Relaxed structures from a DFT study of these cases:
- a 2-atom Ni cluster on bare β-Si3N4(0001)
- a single Ni adatom on bare β-Si3N4(0001)
- a 3-atom Ni cluster on bare β-Si3N4(0001)
- a 4-atom Ni cluster on bare β-Si3N4(0001)
- a 5-atom Ni cluster on bare β-Si3N4(0001)
- a 6-atom Ni cluster on bare β-Si3N4(0001)

They can include metastable forms and reference structures, such as a clean host or a free molecule. Learned potentials proposed many of the starting structures, and made any amorphous part.

A slab (H18N60Ni5Si45, net moment 4 μB), relaxed in r2SCAN+rVV10 with the first 60 atoms held:
128
Lattice="13.1581 0 0 -6.5791 11.3953 0 0 0 25.8" pbc="T T F"
H 10.907 0.976 2
H 6.859 1.36 2
H 1.971 1.461 2
H 4.328 4.775 2
H 0.28 5.159 2
H 8.55 5.26 2
H -2.251 8.573 2
H 6.859 8.957 2
H 1.971 9.058 2
H 4.547 1.866 2.36
H -0.658 2.726 2.36
H 9.269 3.005 2.36
H -2.032 5.664 2.36
H 5.922 6.525 2.36
H 2.69 6.803 2.36
H 4.547 9.463 2.36
H -0.657 10.323 2.36
H -3.889 10.601 2.36
N 8.772 0 3.197
Si 10.487 0.212 3.197
Si 7.731 1.379 3.197
Si 1.52 2.207 3.197
N -0.204 2.392 3.197
N 4.609 2.426 3.197
N 8.752 2.779 3.197
N 2.193 3.798 3.197
Si 3.908 4.011 3.197
Si 1.152 5.177 3.197
Si 8.099 6.006 3.197
N -1.97 6.225 3.197
N 6.376 6.19 3.197
N 2.173 6.577 3.197
N -4.386 7.597 3.197
Si -2.672 7.809 3.197
Si 7.731 8.975 3.197
Si 1.52 9.804 3.197
N -0.204 9.989 3.197
N 4.609 10.023 3.197
N -4.406 10.375 3.197
N 4.386 0 4.649
N 10.985 1.02 4.649
N 1.97 1.372 4.649
N 6.782 1.406 4.649
Si 5.059 1.591 4.649
Si -1.152 2.42 4.649
Si 9.251 3.586 4.649
N -2.193 3.798 4.649
N 4.406 4.818 4.649
N 0.203 5.205 4.649
N 8.549 5.171 4.649
Si -1.52 5.39 4.649
Si 5.427 6.218 4.649
Si 2.672 7.384 4.649
N 4.386 7.597 4.649
N -2.173 8.617 4.649
N 1.97 8.969 4.649
N 6.782 9.003 4.649
Si 5.059 9.188 4.649
Si -1.152 10.017 4.649
Si -3.908 11.183 4.649
Si 10.497 0.19 6.074
Si 7.736 1.377 6.102
Si 1.509 2.21 6.079
N -0.228 2.367 6.115
N 4.625 2.401 6.104
N 8.77 2.769 6.074
N 2.194 3.807 6.131
Si 3.936 3.99 6.114
Si 1.185 5.216 6.072
Si 8.049 6.025 6.074
N -1.919 6.207 6.119
N 6.342 6.206 6.1
N 2.156 6.639 6.124
N -4.377 7.606 6.125
Si -2.657 7.781 6.079
Si 7.737 9.001 6.077
Si 1.489 9.796 6.081
N -0.236 9.941 6.119
N 4.659 10.027 6.109
N -4.422 10.412 6.109
N 2.193 11.383 6.12
N 10.886 1.063 7.542
N 2.047 1.427 7.549
Si 9.226 3.615 7.493
N 8.524 5.187 7.476
N 6.796 8.912 7.545
N 6.834 1.422 7.563
Si 5.086 1.531 7.573
Si -1.129 2.373 7.645
N 4.383 4.812 7.556
N 0.269 5.163 7.569
Si -1.438 5.386 7.597
Si 5.399 6.229 7.6
N 4.377 7.62 7.6
N -2.192 8.532 7.59
N 2.009 9.067 7.572
Si 5.067 9.201 7.641
Si -3.907 11.18 7.635
N -2.188 11.346 7.566
N -2.176 3.806 7.661
Si 2.663 7.442 7.657
Si -1.161 9.967 7.656
Si 10.366 0.018 8.784
Si 1.412 2.408 8.783
Si 1.462 5.246 8.804
Si -2.774 7.533 8.828
Si 7.959 8.975 8.777
Si 1.333 10.045 8.804
N 4.616 2.347 8.98
N -0.181 2.411 9.025
N 8.857 2.896 9.027
Si 8.031 5.843 9.046
N 6.37 6.195 9.004
N 4.589 10.044 9.016
N -4.369 10.33 9.009
Si 7.658 1.607 9.122
Si 4.102 3.966 9.084
N -2.055 6.07 9.059
N 2.192 6.646 9.058
N -0.248 9.979 9.06
N 8.721 0.103 9.281
N 2.276 3.809 9.271
N 8.742 7.518 9.266
Ni 10.059 4.449 9.491
Ni 5.933 2.589 10.267
Ni 5.756 4.98 10.326
Ni 7.896 3.915 10.358
Ni 6.527 3.807 12.159

A slab (H18N60Ni5Si45), relaxed in PBEsol with the first 60 atoms held:
128
Lattice="13.1581 0 0 -6.5791 11.3953 0 0 0 25.8" pbc="T T F"
H 10.907 0.976 2
H 6.859 1.36 2
H 1.971 1.461 2
H 4.328 4.775 2
H 0.28 5.159 2
H 8.55 5.26 2
H -2.251 8.573 2
H 6.859 8.957 2
H 1.971 9.058 2
H 4.547 1.866 2.36
H -0.658 2.726 2.36
H 9.269 3.005 2.36
H -2.032 5.664 2.36
H 5.922 6.525 2.36
H 2.69 6.803 2.36
H 4.547 9.463 2.36
H -0.657 10.323 2.36
H -3.889 10.601 2.36
N 8.772 0 3.197
Si 10.487 0.212 3.197
Si 7.731 1.379 3.197
Si 1.52 2.207 3.197
N -0.204 2.392 3.197
N 4.609 2.426 3.197
N 8.752 2.779 3.197
N 2.193 3.798 3.197
Si 3.908 4.011 3.197
Si 1.152 5.177 3.197
Si 8.099 6.006 3.197
N -1.97 6.225 3.197
N 6.376 6.19 3.197
N 2.173 6.577 3.197
N -4.386 7.597 3.197
Si -2.672 7.809 3.197
Si 7.731 8.975 3.197
Si 1.52 9.804 3.197
N -0.204 9.989 3.197
N 4.609 10.023 3.197
N -4.406 10.375 3.197
N 4.386 0 4.649
N 10.985 1.02 4.649
N 1.97 1.372 4.649
N 6.782 1.406 4.649
Si 5.059 1.591 4.649
Si -1.152 2.42 4.649
Si 9.251 3.586 4.649
N -2.193 3.798 4.649
N 4.406 4.818 4.649
N 0.203 5.205 4.649
N 8.549 5.171 4.649
Si -1.52 5.39 4.649
Si 5.427 6.218 4.649
Si 2.672 7.384 4.649
N 4.386 7.597 4.649
N -2.173 8.617 4.649
N 1.97 8.969 4.649
N 6.782 9.003 4.649
Si 5.059 9.188 4.649
Si -1.152 10.017 4.649
Si -3.908 11.183 4.649
N 8.779 -0.001 6.13
Si 10.5 0.178 6.084
Si 7.733 1.382 6.088
Si 1.509 2.193 6.092
N -0.219 2.329 6.116
N 4.666 2.428 6.123
N 8.757 2.771 6.095
N 2.193 3.79 6.147
Si 3.926 3.999 6.092
Si 1.15 5.181 6.119
Si 8.07 6.039 6.071
N -1.948 6.196 6.119
N 6.341 6.193 6.113
N 2.184 6.576 6.091
N -4.378 7.627 6.125
Si -2.644 7.789 6.125
Si 7.758 9.021 6.081
Si 1.473 9.817 6.077
N -0.238 10.005 6.117
N 4.653 9.997 6.13
N -4.414 10.441 6.131
N 8.598 5.205 7.449
Si 9.253 3.625 7.539
N 10.993 3.713 7.525
Si 2.658 7.42 7.518
N 1.956 9.002 7.486
N 4.402 0.013 7.615
N 10.972 0.935 7.6
N 6.843 1.394 7.6
N 2.026 1.457 7.589
Si -1.124 2.343 7.646
N 4.316 4.876 7.557
N 0.246 5.246 7.599
Si -1.502 5.31 7.578
N -2.14 8.541 7.606
N 6.835 8.958 7.573
Si 5.131 9.17 7.615
Si -1.165 10.004 7.634
Si 5.078 1.613 7.666
Si 5.52 6.159 7.694
N 4.417 7.579 7.713
Si -3.902 11.215 7.673
Si 1.357 2.458 8.814
Si 3.806 3.829 8.804
Si -5.102 8.971 8.795
Si 8 1.494 8.852
Si 3.822 11.336 8.852
Si 8.133 5.946 8.99
N 6.483 6.13 9.047
N -0.238 2.397 9.074
N 4.587 2.438 9.054
N 8.819 2.914 9.096
N -2.191 5.945 9.065
N 2.303 6.714 9.108
Si -2.531 7.691 9.132
Si 1.495 9.668 9.071
N 4.486 9.841 9.087
N -0.192 10.031 9.068
N -4.358 10.382 9.059
Si 1.066 5.396 9.187
N 8.758 0.002 9.305
N 2.156 3.912 9.314
N -4.306 7.558 9.287
Ni 3.464 8.222 9.491
Ni 9.788 4.543 9.679
Ni 1.159 7.719 10.129
Ni -0.703 6.43 10.153
Ni -0.985 8.89 10.257

A slab (H18N60Ni5Si45), relaxed in rev-vdW-DF2 with the first 60 atoms held:
128
Lattice="13.1581 0 0 -6.5791 11.3953 0 0 0 25.8" pbc="T T F"
H 10.907 0.976 2
H 6.859 1.36 2
H 1.971 1.461 2
H 4.328 4.775 2
H 0.28 5.159 2
H 8.55 5.26 2
H -2.251 8.573 2
H 6.859 8.957 2
H 1.971 9.058 2
H 4.547 1.866 2.36
H -0.658 2.726 2.36
H 9.269 3.005 2.36
H -2.032 5.664 2.36
H 5.922 6.525 2.36
H 2.69 6.803 2.36
H 4.547 9.463 2.36
H -0.657 10.323 2.36
H -3.889 10.601 2.36
N 8.772 0 3.197
Si 10.487 0.212 3.197
Si 7.731 1.379 3.197
Si 1.52 2.207 3.197
N -0.204 2.392 3.197
N 4.609 2.426 3.197
N 8.752 2.779 3.197
N 2.193 3.798 3.197
Si 3.908 4.011 3.197
Si 1.152 5.177 3.197
Si 8.099 6.006 3.197
N -1.97 6.225 3.197
N 6.376 6.19 3.197
N 2.173 6.577 3.197
N -4.386 7.597 3.197
Si -2.672 7.809 3.197
Si 7.731 8.975 3.197
Si 1.52 9.804 3.197
N -0.204 9.989 3.197
N 4.609 10.023 3.197
N -4.406 10.375 3.197
N 4.386 0 4.649
N 10.985 1.02 4.649
N 1.97 1.372 4.649
N 6.782 1.406 4.649
Si 5.059 1.591 4.649
Si -1.152 2.42 4.649
Si 9.251 3.586 4.649
N -2.193 3.798 4.649
N 4.406 4.818 4.649
N 0.203 5.205 4.649
N 8.549 5.171 4.649
Si -1.52 5.39 4.649
Si 5.427 6.218 4.649
Si 2.672 7.384 4.649
N 4.386 7.597 4.649
N -2.173 8.617 4.649
N 1.97 8.969 4.649
N 6.782 9.003 4.649
Si 5.059 9.188 4.649
Si -1.152 10.017 4.649
Si -3.908 11.183 4.649
Si 10.5 0.179 6.09
Si 7.734 1.383 6.092
Si 1.507 2.195 6.097
N -0.223 2.332 6.122
N 4.666 2.427 6.129
N 8.756 2.774 6.1
N 2.19 3.793 6.146
Si 3.925 3.999 6.097
Si 1.149 5.185 6.126
Si 8.071 6.034 6.08
N -1.948 6.195 6.124
N 6.341 6.188 6.119
N 2.184 6.581 6.1
N -4.377 7.624 6.128
Si -2.641 7.79 6.133
Si 7.758 9.019 6.086
Si 1.474 9.813 6.086
N -0.239 10.002 6.122
N 4.653 9.997 6.133
N -4.413 10.441 6.136
N 2.199 11.393 6.132
N 10.988 3.719 7.538
N 8.591 5.208 7.471
Si 2.655 7.421 7.535
N 1.956 9.005 7.507
N 4.399 0.013 7.621
N 10.969 0.937 7.608
N 6.846 1.39 7.608
N 2.02 1.46 7.598
Si 9.247 3.625 7.551
N 4.312 4.869 7.57
N 0.246 5.249 7.612
Si -1.503 5.315 7.589
N -2.138 8.539 7.62
N 6.837 8.959 7.582
Si 5.133 9.173 7.623
Si -1.165 10.004 7.643
Si 5.083 1.611 7.676
Si -1.13 2.344 7.655
Si 5.511 6.156 7.7
N 4.415 7.582 7.71
Si -3.906 11.22 7.681
Si 1.356 2.437 8.848
Si 3.822 3.831 8.838
Si -5.124 8.985 8.83
Si 7.982 1.491 8.884
Si 3.844 11.354 8.891
Si 8.116 5.949 9.015
N -0.244 2.396 9.089
N 4.597 2.432 9.072
N 8.818 2.907 9.107
N -2.175 5.96 9.082
N 6.464 6.128 9.065
N 2.291 6.711 9.122
Si 1.488 9.676 9.091
N 4.502 9.851 9.101
N -0.197 10.041 9.082
N -4.363 10.393 9.076
Si 1.068 5.386 9.206
Si -2.538 7.702 9.156
N 8.766 0.004 9.318
N 2.161 3.899 9.329
N -4.319 7.566 9.298
Ni 3.484 8.221 9.549
Ni 9.784 4.555 9.739
Ni -0.691 6.416 10.218
Ni 1.172 7.736 10.196
Ni -1.018 8.924 10.316

A slab (H18N60Ni5Si45, net moment 2 μB), relaxed in PBEsol with the first 60 atoms held:
128
Lattice="13.1581 0 0 -6.5791 11.3953 0 0 0 25.8" pbc="T T F"
H 10.907 0.976 2
H 6.859 1.36 2
H 1.971 1.461 2
H 4.328 4.775 2
H 0.28 5.159 2
H 8.55 5.26 2
H -2.251 8.573 2
H 6.859 8.957 2
H 1.971 9.058 2
H 4.547 1.866 2.36
H -0.658 2.726 2.36
H 9.269 3.005 2.36
H -2.032 5.664 2.36
H 5.922 6.525 2.36
H 2.69 6.803 2.36
H 4.547 9.463 2.36
H -0.657 10.323 2.36
H -3.889 10.601 2.36
N 8.772 0 3.197
Si 10.487 0.212 3.197
Si 7.731 1.379 3.197
Si 1.52 2.207 3.197
N -0.204 2.392 3.197
N 4.609 2.426 3.197
N 8.752 2.779 3.197
N 2.193 3.798 3.197
Si 3.908 4.011 3.197
Si 1.152 5.177 3.197
Si 8.099 6.006 3.197
N -1.97 6.225 3.197
N 6.376 6.19 3.197
N 2.173 6.577 3.197
N -4.386 7.597 3.197
Si -2.672 7.809 3.197
Si 7.731 8.975 3.197
Si 1.52 9.804 3.197
N -0.204 9.989 3.197
N 4.609 10.023 3.197
N -4.406 10.375 3.197
N 4.386 0 4.649
N 10.985 1.02 4.649
N 1.97 1.372 4.649
N 6.782 1.406 4.649
Si 5.059 1.591 4.649
Si -1.152 2.42 4.649
Si 9.251 3.586 4.649
N -2.193 3.798 4.649
N 4.406 4.818 4.649
N 0.203 5.205 4.649
N 8.549 5.171 4.649
Si -1.52 5.39 4.649
Si 5.427 6.218 4.649
Si 2.672 7.384 4.649
N 4.386 7.597 4.649
N -2.173 8.617 4.649
N 1.97 8.969 4.649
N 6.782 9.003 4.649
Si 5.059 9.188 4.649
Si -1.152 10.017 4.649
Si -3.908 11.183 4.649
N 8.781 0.006 6.138
Si 10.509 0.193 6.089
Si 7.736 1.397 6.085
Si 1.472 2.213 6.082
N -0.25 2.341 6.131
N 4.644 2.424 6.118
N 8.72 2.82 6.115
N 2.19 3.794 6.144
Si 3.916 4.008 6.09
Si 1.159 5.208 6.11
Si 8.081 5.996 6.087
N -1.975 6.184 6.103
N 6.356 6.159 6.114
N 2.188 6.604 6.114
N 8.76 7.602 6.143
Si -2.662 7.76 6.082
Si 7.742 9.004 6.092
Si 1.52 9.807 6.108
N -0.201 10.021 6.077
N 4.671 10.021 6.128
N -4.419 10.43 6.126
N 0.214 5.176 7.545
N -2.149 8.579 7.484
Si -1.176 9.996 7.492
N 10.874 1.006 7.585
N 6.775 1.3 7.555
N 1.965 1.451 7.585
N 10.95 3.772 7.61
N 4.323 4.877 7.559
N 8.645 5.224 7.556
Si -1.519 5.352 7.597
Si 5.444 6.237 7.646
Si 2.706 7.426 7.6
N 4.425 7.634 7.577
N 1.912 8.998 7.58
N 6.87 9.041 7.613
Si -3.957 11.251 7.615
N 4.361 0.025 7.665
Si 5.066 1.654 7.658
Si -1.191 2.378 7.671
Si 9.235 3.569 7.652
Si 5.107 9.215 7.674
Si 7.948 1.362 8.797
Si 1.292 2.457 8.818
Si 3.751 3.849 8.795
Si 8.018 6.221 8.784
Si 3.774 11.322 8.817
Si -5.113 9.008 8.852
N 4.537 2.452 9.041
N 8.753 2.738 9.041
N -1.897 6.226 9.026
N 6.422 6.287 9.022
N 2.26 6.617 9.029
N -0.289 2.368 9.093
Si 1.062 5.401 9.07
Si -2.425 7.88 9.095
Si 1.331 9.63 9.128
N 4.62 9.979 9.091
N -0.389 10.075 9.058
N -4.205 10.375 9.09
N 2.103 3.897 9.307
N -4.241 7.604 9.298
N 2.109 11.286 9.312
Ni -2.29 10.32 9.474
Ni -0.573 6.407 10.272
Ni 1.392 7.673 10.313
Ni -0.673 8.76 10.357
Ni 0.033 7.535 12.134

A slab (H18N60Ni5Si45, net moment 2 μB), relaxed in rev-vdW-DF2 with the first 60 atoms held:
128
Lattice="13.1581 0 0 -6.5791 11.3953 0 0 0 25.8" pbc="T T F"
H 10.907 0.976 2
H 6.859 1.36 2
H 1.971 1.461 2
H 4.328 4.775 2
H 0.28 5.159 2
H 8.55 5.26 2
H -2.251 8.573 2
H 6.859 8.957 2
H 1.971 9.058 2
H 4.547 1.866 2.36
H -0.658 2.726 2.36
H 9.269 3.005 2.36
H -2.032 5.664 2.36
H 5.922 6.525 2.36
H 2.69 6.803 2.36
H 4.547 9.463 2.36
H -0.657 10.323 2.36
H -3.889 10.601 2.36
N 8.772 0 3.197
Si 10.487 0.212 3.197
Si 7.731 1.379 3.197
Si 1.52 2.207 3.197
N -0.204 2.392 3.197
N 4.609 2.426 3.197
N 8.752 2.779 3.197
N 2.193 3.798 3.197
Si 3.908 4.011 3.197
Si 1.152 5.177 3.197
Si 8.099 6.006 3.197
N -1.97 6.225 3.197
N 6.376 6.19 3.197
N 2.173 6.577 3.197
N -4.386 7.597 3.197
Si -2.672 7.809 3.197
Si 7.731 8.975 3.197
Si 1.52 9.804 3.197
N -0.204 9.989 3.197
N 4.609 10.023 3.197
N -4.406 10.375 3.197
N 4.386 0 4.649
N 10.985 1.02 4.649
N 1.97 1.372 4.649
N 6.782 1.406 4.649
Si 5.059 1.591 4.649
Si -1.152 2.42 4.649
Si 9.251 3.586 4.649
N -2.193 3.798 4.649
N 4.406 4.818 4.649
N 0.203 5.205 4.649
N 8.549 5.171 4.649
Si -1.52 5.39 4.649
Si 5.427 6.218 4.649
Si 2.672 7.384 4.649
N 4.386 7.597 4.649
N -2.173 8.617 4.649
N 1.97 8.969 4.649
N 6.782 9.003 4.649
Si 5.059 9.188 4.649
Si -1.152 10.017 4.649
Si -3.908 11.183 4.649
N 8.781 0.004 6.138
Si 10.509 0.192 6.095
Si 7.737 1.397 6.09
Si 1.472 2.213 6.087
N -0.251 2.343 6.137
N 4.646 2.422 6.125
N 8.721 2.822 6.122
N 2.189 3.795 6.143
Si 3.916 4.006 6.095
Si 1.158 5.209 6.115
Si 8.08 5.997 6.092
N -1.97 6.186 6.109
N 6.354 6.158 6.121
N 2.188 6.606 6.119
N 8.763 7.602 6.141
Si -2.659 7.763 6.091
Si 7.743 9.003 6.097
Si 1.517 9.804 6.115
N -0.207 10.015 6.086
N 4.671 10.018 6.133
N -4.418 10.43 6.131
N -2.157 8.579 7.504
Si -1.175 9.993 7.512
N 10.877 1.003 7.595
N 6.785 1.302 7.568
N 1.966 1.452 7.594
N 10.95 3.774 7.618
N 4.323 4.866 7.571
N 0.219 5.179 7.559
N 8.638 5.231 7.569
Si -1.515 5.356 7.609
Si 2.703 7.425 7.611
N 4.423 7.63 7.587
N 1.912 8.998 7.593
N 6.87 9.034 7.621
Si -3.957 11.25 7.623
N 4.362 0.023 7.668
Si 5.075 1.649 7.666
Si -1.192 2.377 7.68
Si 9.233 3.578 7.663
Si 5.439 6.228 7.658
Si 5.109 9.211 7.682
Si 7.939 1.375 8.832
Si 3.774 3.847 8.83
Si 8.011 6.204 8.821
Si 1.298 2.432 8.853
Si -5.138 9.018 8.888
Si 3.793 11.335 8.851
N -1.898 6.221 9.046
N 6.41 6.273 9.044
N 2.26 6.613 9.043
N -0.29 2.371 9.107
N 4.553 2.441 9.06
N 8.752 2.751 9.059
Si 1.073 5.386 9.087
Si -2.436 7.871 9.113
Si 1.343 9.634 9.148
N 4.626 9.976 9.105
N -0.378 10.061 9.073
N -4.222 10.383 9.104
N 2.114 3.881 9.321
N -4.258 7.606 9.312
N 2.119 11.297 9.328
Ni -2.296 10.334 9.536
Ni -0.568 6.36 10.325
Ni 1.41 7.681 10.361
Ni -0.692 8.744 10.406
Ni 0.04 7.513 12.209

A slab (H18N60Ni6Si45, net moment 4 μB), relaxed in r2SCAN+rVV10 with the first 60 atoms held:
129
Lattice="13.1581 0 0 -6.5791 11.3953 0 0 0 25.8" pbc="T T F"
H 10.907 0.976 2
H 6.859 1.36 2
H 1.971 1.461 2
H 4.328 4.775 2
H 0.28 5.159 2
H 8.55 5.26 2
H -2.251 8.573 2
H 6.859 8.957 2
H 1.971 9.058 2
H 4.547 1.866 2.36
H -0.658 2.726 2.36
H 9.269 3.005 2.36
H -2.032 5.664 2.36
H 5.922 6.525 2.36
H 2.69 6.803 2.36
H 4.547 9.463 2.36
H -0.657 10.323 2.36
H -3.889 10.601 2.36
N 8.772 0 3.197
Si 10.487 0.212 3.197
Si 7.731 1.379 3.197
Si 1.52 2.207 3.197
N -0.204 2.392 3.197
N 4.609 2.426 3.197
N 8.752 2.779 3.197
N 2.193 3.798 3.197
Si 3.908 4.011 3.197
Si 1.152 5.177 3.197
Si 8.099 6.006 3.197
N -1.97 6.225 3.197
N 6.376 6.19 3.197
N 2.173 6.577 3.197
N -4.386 7.597 3.197
Si -2.672 7.809 3.197
Si 7.731 8.975 3.197
Si 1.52 9.804 3.197
N -0.204 9.989 3.197
N 4.609 10.023 3.197
N -4.406 10.375 3.197
N 4.386 0 4.649
N 10.985 1.02 4.649
N 1.97 1.372 4.649
N 6.782 1.406 4.649
Si 5.059 1.591 4.649
Si -1.152 2.42 4.649
Si 9.251 3.586 4.649
N -2.193 3.798 4.649
N 4.406 4.818 4.649
N 0.203 5.205 4.649
N 8.549 5.171 4.649
Si -1.52 5.39 4.649
Si 5.427 6.218 4.649
Si 2.672 7.384 4.649
N 4.386 7.597 4.649
N -2.173 8.617 4.649
N 1.97 8.969 4.649
N 6.782 9.003 4.649
Si 5.059 9.188 4.649
Si -1.152 10.017 4.649
Si -3.908 11.183 4.649
Si 10.5 0.196 6.111
Si 7.757 1.409 6.104
Si 1.475 2.224 6.08
N -0.233 2.401 6.099
N 4.61 2.401 6.103
N 8.748 2.825 6.117
N 2.185 3.812 6.125
Si 3.899 3.982 6.078
Si 1.153 5.214 6.082
Si 8.085 6.023 6.07
N 6.352 6.148 6.121
N -1.909 6.232 6.112
N 2.165 6.622 6.123
N -4.383 7.608 6.102
Si -2.659 7.788 6.073
Si 7.727 8.975 6.104
Si 1.512 9.8 6.085
N -0.226 9.949 6.112
N 4.627 10 6.108
N -4.411 10.373 6.07
N 2.189 11.394 6.126
N 10.937 1.044 7.548
N 1.957 1.387 7.495
N 6.814 1.391 7.546
Si 5.128 1.549 7.527
N 8.678 5.305 7.496
N -2.268 8.652 7.548
Si -3.936 11.202 7.483
Si -1.18 2.435 7.586
Si 9.246 3.662 7.599
N -2.2 3.818 7.613
N 4.383 4.714 7.582
N 0.218 5.117 7.557
Si -1.515 5.405 7.647
Si 5.427 6.127 7.635
N 4.42 7.531 7.625
N 2.053 9.04 7.573
N 6.822 9.003 7.582
Si 5.068 9.141 7.586
Si -1.12 9.96 7.638
N -2.188 11.376 7.63
Si 2.678 7.391 7.661
Si 1.395 5.157 8.779
Si -2.794 7.614 8.788
Si 1.423 10.1 8.774
Si 3.871 3.799 8.926
Si 8.067 6.081 8.914
N 4.474 2.216 9.037
N -0.213 2.403 8.991
N 8.542 3.025 9.008
N 6.407 5.897 9.015
N -2.004 6.236 9.029
N 2.232 6.506 9.021
N -0.177 10.026 9.015
N 4.55 9.977 8.968
N -4.289 10.454 9.006
Si 10.589 0.201 9.055
Si 7.686 1.563 9.114
Si 1.447 2.042 9.059
Si 7.682 9.164 9.117
N 8.806 0.133 9.258
N 2.187 3.702 9.268
N 8.715 7.668 9.281
Ni 3.56 0.55 9.508
Ni 7.115 4.175 9.637
Ni 5.903 10.177 10.245
Ni 1.309 0.086 10.279
Ni 12.313 1.184 10.274
Ni 5.861 2.103 10.276

A slab (H18N60Ni6Si45, net moment 4 μB), relaxed in r2SCAN+rVV10 with the first 60 atoms held:
129
Lattice="13.1581 0 0 -6.5791 11.3953 0 0 0 25.8" pbc="T T F"
H 10.907 0.976 2
H 6.859 1.36 2
H 1.971 1.461 2
H 4.328 4.775 2
H 0.28 5.159 2
H 8.55 5.26 2
H -2.251 8.573 2
H 6.859 8.957 2
H 1.971 9.058 2
H 4.547 1.866 2.36
H -0.658 2.726 2.36
H 9.269 3.005 2.36
H -2.032 5.664 2.36
H 5.922 6.525 2.36
H 2.69 6.803 2.36
H 4.547 9.463 2.36
H -0.657 10.323 2.36
H -3.889 10.601 2.36
N 8.772 0 3.197
Si 10.487 0.212 3.197
Si 7.731 1.379 3.197
Si 1.52 2.207 3.197
N -0.204 2.392 3.197
N 4.609 2.426 3.197
N 8.752 2.779 3.197
N 2.193 3.798 3.197
Si 3.908 4.011 3.197
Si 1.152 5.177 3.197
Si 8.099 6.006 3.197
N -1.97 6.225 3.197
N 6.376 6.19 3.197
N 2.173 6.577 3.197
N -4.386 7.597 3.197
Si -2.672 7.809 3.197
Si 7.731 8.975 3.197
Si 1.52 9.804 3.197
N -0.204 9.989 3.197
N 4.609 10.023 3.197
N -4.406 10.375 3.197
N 4.386 0 4.649
N 10.985 1.02 4.649
N 1.97 1.372 4.649
N 6.782 1.406 4.649
Si 5.059 1.591 4.649
Si -1.152 2.42 4.649
Si 9.251 3.586 4.649
N -2.193 3.798 4.649
N 4.406 4.818 4.649
N 0.203 5.205 4.649
N 8.549 5.171 4.649
Si -1.52 5.39 4.649
Si 5.427 6.218 4.649
Si 2.672 7.384 4.649
N 4.386 7.597 4.649
N -2.173 8.617 4.649
N 1.97 8.969 4.649
N 6.782 9.003 4.649
Si 5.059 9.188 4.649
Si -1.152 10.017 4.649
Si -3.908 11.183 4.649
Si 10.503 0.196 6.112
Si 7.761 1.405 6.093
Si 1.48 2.231 6.078
N -0.232 2.4 6.099
N 4.606 2.402 6.098
N 8.745 2.827 6.121
N 2.188 3.818 6.123
Si 3.904 3.99 6.099
Si 1.153 5.215 6.083
Si 8.083 6.026 6.068
N -1.908 6.229 6.114
N 6.354 6.153 6.12
N 2.163 6.625 6.123
N -4.383 7.61 6.104
Si -2.658 7.785 6.073
Si 7.726 8.977 6.106
Si 1.515 9.799 6.084
N -0.222 9.949 6.109
N 4.629 10.001 6.109
N -4.411 10.373 6.07
N 2.192 11.393 6.125
N 10.931 1.048 7.55
N 1.971 1.393 7.488
N 6.806 1.376 7.525
Si 5.119 1.543 7.508
N 8.683 5.312 7.495
N -2.261 8.65 7.543
Si -3.934 11.207 7.478
Si -1.178 2.435 7.587
Si 9.24 3.668 7.603
N 10.953 3.816 7.627
N 4.405 4.703 7.601
N 0.221 5.11 7.561
Si 5.424 6.124 7.633
N 4.42 7.535 7.627
N 2.053 9.041 7.574
N 6.823 9.013 7.586
Si 5.066 9.143 7.591
Si -1.118 9.959 7.631
N -2.187 11.369 7.616
Si -1.509 5.403 7.652
Si 2.678 7.387 7.665
Si 1.421 5.134 8.772
Si -2.779 7.625 8.793
Si 1.417 10.096 8.773
Si 8.085 6.119 8.904
Si 1.467 2.067 9.046
N 4.511 2.197 9.032
N -0.203 2.402 8.986
N 8.506 3.024 9.009
N 6.426 5.935 9.009
N -2.01 6.236 9.032
N 2.225 6.504 9.018
N -0.182 10.029 9.015
N 4.542 9.986 8.97
N -4.282 10.474 9.008
Si 10.584 0.211 9.06
Si 7.662 1.556 9.065
Si 3.953 3.854 9.053
Si 7.687 9.185 9.118
N 8.785 0.145 9.259
N 2.214 3.689 9.255
N -4.427 7.695 9.286
Ni 3.588 0.555 9.506
Ni 7.115 4.218 9.6
Ni 5.904 10.197 10.24
Ni 1.317 0.11 10.277
Ni 12.315 1.198 10.272
Ni 5.845 2.266 10.259
